Relaxed structures: P-3m1 Sc2C(0001) on P63/mmc Zr(0001)

1 cell of Sc2C(0001) on 1 of Zr(0001), with [1-210] along [11-20]; the film is strained by −2.6% and −2.6% in the plane and +0.5% along its normal. The learned potential PET-MAD placed the film on the substrate, for up to three pairs of terminations. DFT then relaxed up to 6 Å on each side of the interface, with the rest of the substrate held and the rest of the film rigid, and the same atoms of each slab alone.

The interface (3 C, 6 Sc and 5 Zr atoms), relaxed in r2SCAN+rVV10:
14
Lattice="3.2363 0 0 -1.6182 2.8027 0 0 0 40.32" pbc="T T F"
Zr 1.607 0.934 6.923
Zr 0.001 1.866 9.35
Zr 1.618 0.934 11.958
Zr -0.038 1.892 14.527
Zr 1.553 0.975 17.017
Sc -0.093 1.926 19.882
C 1.523 0.992 21.127
Sc 3.138 0.06 22.375
Sc 1.481 1.016 25.42
C 3.099 0.081 26.674
Sc -0.137 1.95 27.924
Sc 1.496 1.025 30.957
C 3.114 0.089 32.238
Sc -0.122 1.958 33.443

The strained slab of P-3m1 Sc2C(0001) alone (3 C and 6 Sc atoms), relaxed in r2SCAN+rVV10:
9
Lattice="3.2363 0 0 -1.6182 2.8027 0 0 0 26.88" pbc="T T F"
Sc -0.395 2.105 6.699
C 1.226 1.168 7.844
Sc 2.84 0.237 9.172
Sc 1.175 1.193 12.162
C 2.794 0.259 13.416
Sc -0.442 2.127 14.666
Sc 1.191 1.202 17.7
C 2.808 0.266 18.98
Sc -0.427 2.136 20.185
